Relaxed structures: Cs2TiF6

In Cs2TiF6, every Cs atom was replaced by Li, K or Rb. Each began in the structure of Cs2TiF6, and the atoms and the lattice relaxed within its symmetry.

Cs2TiF6 (Fm-3m), relaxed in HSE06 (VASP):
{"group": "Fm-3m", "cell": {"a": 9.156}, "sites": [["Cs", "8c", 0.25, 0.25, 0.25], ["F", "24e", 0, 0, 0.2044], ["Ti", "4a", 0, 0, 0]]}

Cs2TiF6 (Fm-3m), relaxed in PBEsol (VASP):
{"group": "Fm-3m", "cell": {"a": 8.966}, "sites": [["Cs", "8c", 0.25, 0.25, 0.25], ["F", "24e", 0, 0, 0.2094], ["Ti", "4a", 0, 0, 0]]}

Cs2TiF6 (Fm-3m), relaxed in r2SCAN (VASP):
{"group": "Fm-3m", "cell": {"a": 9.012}, "sites": [["Cs", "8c", 0.25, 0.25, 0.25], ["F", "24e", 0, 0, 0.2086], ["Ti", "4a", 0, 0, 0]]}

Cs2TiF6 (Fm-3m), relaxed in vdW-DF2 (VASP):
{"group": "Fm-3m", "cell": {"a": 9.154}, "sites": [["Cs", "8c", 0.25, 0.25, 0.25], ["F", "24e", 0, 0, 0.2094], ["Ti", "4a", 0, 0, 0]]}

Cs2TiF6 (Fm-3m), relaxed in LDA (Quantum ESPRESSO):
{"group": "Fm-3m", "cell": {"a": 8.678}, "sites": [["Cs", "8c", 0.25, 0.25, 0.25], ["F", "24e", 0, 0, 0.214], ["Ti", "4a", 0, 0, 0]]}

Cs2TiF6 (Fm-3m), relaxed in SCAN (VASP):
{"group": "Fm-3m", "cell": {"a": 8.965}, "sites": [["Cs", "8c", 0.25, 0.25, 0.25], ["F", "24e", 0, 0, 0.2095], ["Ti", "4a", 0, 0, 0]]}

Li2TiF6 (Fm-3m), unstable to distortion according to a learned potential, relaxed in PBEsol (VASP):
{"group": "Fm-3m", "cell": {"a": 7.602}, "sites": [["F", "24e", 0, 0, 0.2444], ["Li", "8c", 0.25, 0.25, 0.25], ["Ti", "4a", 0, 0, 0]]}

Li2TiF6 (Fm-3m), unstable to distortion according to a learned potential, relaxed in r2SCAN (VASP):
{"group": "Fm-3m", "cell": {"a": 7.579}, "sites": [["F", "24e", 0, 0, 0.2452], ["Li", "8c", 0.25, 0.25, 0.25], ["Ti", "4a", 0, 0, 0]]}

Li2TiF6 (Fm-3m), unstable to distortion according to a learned potential, relaxed in vdW-DF2 (VASP):
{"group": "Fm-3m", "cell": {"a": 7.73}, "sites": [["F", "24e", 0, 0, 0.245], ["Li", "8c", 0.25, 0.25, 0.25], ["Ti", "4a", 0, 0, 0]]}

Li2TiF6 (Fm-3m), unstable to distortion according to a learned potential, relaxed in LDA (Quantum ESPRESSO):
{"group": "Fm-3m", "cell": {"a": 7.41}, "sites": [["F", "24e", 0, 0, 0.2482], ["Li", "8c", 0.25, 0.25, 0.25], ["Ti", "4a", 0, 0, 0]]}

Li2TiF6 (Fm-3m), unstable to distortion according to a learned potential, relaxed in SCAN (VASP):
{"group": "Fm-3m", "cell": {"a": 7.579}, "sites": [["F", "24e", 0, 0, 0.2451], ["Li", "8c", 0.25, 0.25, 0.25], ["Ti", "4a", 0, 0, 0]]}

K2TiF6 (Fm-3m), unstable to distortion according to a learned potential, relaxed in HSE06 (VASP):
{"group": "Fm-3m", "cell": {"a": 8.406}, "sites": [["F", "24e", 0, 0, 0.2219], ["K", "8c", 0.25, 0.25, 0.25], ["Ti", "4a", 0, 0, 0]]}

K2TiF6 (Fm-3m), unstable to distortion according to a learned potential, relaxed in PBEsol (VASP):
{"group": "Fm-3m", "cell": {"a": 8.274}, "sites": [["F", "24e", 0, 0, 0.2262], ["K", "8c", 0.25, 0.25, 0.25], ["Ti", "4a", 0, 0, 0]]}

K2TiF6 (Fm-3m), unstable to distortion according to a learned potential, relaxed in r2SCAN (VASP):
{"group": "Fm-3m", "cell": {"a": 8.225}, "sites": [["F", "24e", 0, 0, 0.2277], ["K", "8c", 0.25, 0.25, 0.25], ["Ti", "4a", 0, 0, 0]]}

K2TiF6 (Fm-3m), unstable to distortion according to a learned potential, relaxed in LDA (Quantum ESPRESSO):
{"group": "Fm-3m", "cell": {"a": 7.943}, "sites": [["F", "24e", 0, 0, 0.233], ["K", "8c", 0.25, 0.25, 0.25], ["Ti", "4a", 0, 0, 0]]}

Rb2TiF6 (Fm-3m), relaxed in HSE06 (VASP):
{"group": "Fm-3m", "cell": {"a": 8.722}, "sites": [["F", "24e", 0, 0, 0.2142], ["Rb", "8c", 0.25, 0.25, 0.25], ["Ti", "4a", 0, 0, 0]]}

Rb2TiF6 (Fm-3m), relaxed in PBEsol (VASP):
{"group": "Fm-3m", "cell": {"a": 8.566}, "sites": [["F", "24e", 0, 0, 0.2188], ["Rb", "8c", 0.25, 0.25, 0.25], ["Ti", "4a", 0, 0, 0]]}

Rb2TiF6 (Fm-3m), relaxed in r2SCAN (VASP):
{"group": "Fm-3m", "cell": {"a": 8.554}, "sites": [["F", "24e", 0, 0, 0.2194], ["Rb", "8c", 0.25, 0.25, 0.25], ["Ti", "4a", 0, 0, 0]]}

Rb2TiF6 (Fm-3m), relaxed in LDA (Quantum ESPRESSO):
{"group": "Fm-3m", "cell": {"a": 8.265}, "sites": [["F", "24e", 0, 0, 0.2244], ["Rb", "8c", 0.25, 0.25, 0.25], ["Ti", "4a", 0, 0, 0]]}

Rb2TiF6 (Fm-3m), held on the lattice of Cs2TiF6, relaxed in HSE06 (VASP):
{"group": "Fm-3m", "cell": {"a": 9.158}, "sites": [["F", "24e", 0, 0, 0.2046], ["Rb", "8c", 0.25, 0.25, 0.25], ["Ti", "4a", 0, 0, 0]]}

Rb2TiF6 (Fm-3m), held on the lattice of Cs2TiF6, relaxed in PBEsol (VASP):
{"group": "Fm-3m", "cell": {"a": 8.965}, "sites": [["F", "24e", 0, 0, 0.2096], ["Rb", "8c", 0.25, 0.25, 0.25], ["Ti", "4a", 0, 0, 0]]}

Rb2TiF6 (Fm-3m), held on the lattice of Cs2TiF6, relaxed in r2SCAN (VASP):
{"group": "Fm-3m", "cell": {"a": 9.013}, "sites": [["F", "24e", 0, 0, 0.2088], ["Rb", "8c", 0.25, 0.25, 0.25], ["Ti", "4a", 0, 0, 0]]}

Rb2TiF6 (Fm-3m), held on the lattice of Cs2TiF6, relaxed in LDA (Quantum ESPRESSO):
{"group": "Fm-3m", "cell": {"a": 8.678}, "sites": [["F", "24e", 0, 0, 0.2143], ["Rb", "8c", 0.25, 0.25, 0.25], ["Ti", "4a", 0, 0, 0]]}
